Relaxed structures: MgTi2C

In MgTi2C, every Ti atom was replaced by Zr, Hf or Ta. Each began in the structure of MgTi2C, and the atoms and the lattice relaxed within its symmetry.

MgTi2C (P63/mmc), relaxed in r2SCAN-L (VASP):
{"group": "P6_3/mmc", "cell": {"a": 3.087, "c": 14.851}, "sites": [["C", "2a", 0, 0, 0], ["Mg", "2c", "1/3", "2/3", 0.25], ["Ti", "4f", "1/3", "2/3", 0.5762]]}

MgTi2C (P63/mmc), relaxed in revTPSS (VASP):
{"group": "P6_3/mmc", "cell": {"a": 3.085, "c": 14.805}, "sites": [["C", "2a", 0, 0, 0], ["Mg", "2c", "1/3", "2/3", 0.25], ["Ti", "4f", "1/3", "2/3", 0.5764]]}

MgZr2C (P63/mmc), relaxed in PBEsol (our DFT code):
{"group": "P6_3/mmc", "cell": {"a": 3.3, "c": 15.781}, "sites": [["C", "2a", 0, 0, 0], ["Mg", "2c", "1/3", "2/3", 0.25], ["Zr", "4f", "1/3", "2/3", 0.5782]]}

MgZr2C (P63/mmc), relaxed in r2SCAN-L (VASP):
{"group": "P6_3/mmc", "cell": {"a": 3.325, "c": 15.827}, "sites": [["C", "2a", 0, 0, 0], ["Mg", "2c", "1/3", "2/3", 0.25], ["Zr", "4f", "1/3", "2/3", 0.5792]]}

MgZr2C (P63/mmc), relaxed in revTPSS (VASP):
{"group": "P6_3/mmc", "cell": {"a": 3.316, "c": 15.844}, "sites": [["C", "2a", 0, 0, 0], ["Mg", "2c", "1/3", "2/3", 0.25], ["Zr", "4f", "1/3", "2/3", 0.5785]]}

MgHf2C (P63/mmc), relaxed in r2SCAN-L (VASP):
{"group": "P6_3/mmc", "cell": {"a": 3.274, "c": 15.553}, "sites": [["C", "2a", 0, 0, 0], ["Hf", "4f", "1/3", "2/3", 0.5798], ["Mg", "2c", "1/3", "2/3", 0.25]]}

MgHf2C (P63/mmc), relaxed in revTPSS (VASP):
{"group": "P6_3/mmc", "cell": {"a": 3.262, "c": 15.578}, "sites": [["C", "2a", 0, 0, 0], ["Hf", "4f", "1/3", "2/3", 0.5789], ["Mg", "2c", "1/3", "2/3", 0.25]]}

MgTa2C (P63/mmc), relaxed in PBEsol (our DFT code):
{"group": "P6_3/mmc", "cell": {"a": 3.102, "c": 14.818}, "sites": [["C", "2a", 0, 0, 0], ["Mg", "2c", "1/3", "2/3", 0.25], ["Ta", "4f", "1/3", "2/3", 0.5815]]}

MgTa2C (P63/mmc), relaxed in r2SCAN-L (VASP):
{"group": "P6_3/mmc", "cell": {"a": 3.115, "c": 14.861}, "sites": [["C", "2a", 0, 0, 0], ["Mg", "2c", "1/3", "2/3", 0.25], ["Ta", "4f", "1/3", "2/3", 0.5827]]}

MgTa2C (P63/mmc), relaxed in revTPSS (VASP):
{"group": "P6_3/mmc", "cell": {"a": 3.106, "c": 14.854}, "sites": [["C", "2a", 0, 0, 0], ["Mg", "2c", "1/3", "2/3", 0.25], ["Ta", "4f", "1/3", "2/3", 0.5817]]}

MgHf2C (P63/mmc), held on the lattice of MgTi2C, relaxed in r2SCAN (our DFT code):
{"group": "P6_3/mmc", "cell": {"a": 3.092, "c": 14.936}, "sites": [["C", "2a", 0, 0, 0], ["Hf", "4f", "1/3", "2/3", 0.5844], ["Mg", "2c", "1/3", "2/3", 0.25]]}

MgHf2C (P63/mmc), held on the lattice of MgTi2C, relaxed in PBEsol (our DFT code):
{"group": "P6_3/mmc", "cell": {"a": 3.073, "c": 14.824}, "sites": [["C", "2a", 0, 0, 0], ["Hf", "4f", "1/3", "2/3", 0.5848], ["Mg", "2c", "1/3", "2/3", 0.25]]}

MgHf2C (P63/mmc), held on the lattice of MgTi2C, relaxed in r2SCAN-L (VASP):
{"group": "P6_3/mmc", "cell": {"a": 3.087, "c": 14.851}, "sites": [["C", "2a", 0, 0, 0], ["Hf", "4f", "1/3", "2/3", 0.5852], ["Mg", "2c", "1/3", "2/3", 0.25]]}

MgHf2C (P63/mmc), held on the lattice of MgTi2C, relaxed in revTPSS (VASP):
{"group": "P6_3/mmc", "cell": {"a": 3.085, "c": 14.805}, "sites": [["C", "2a", 0, 0, 0], ["Hf", "4f", "1/3", "2/3", 0.5847], ["Mg", "2c", "1/3", "2/3", 0.25]]}
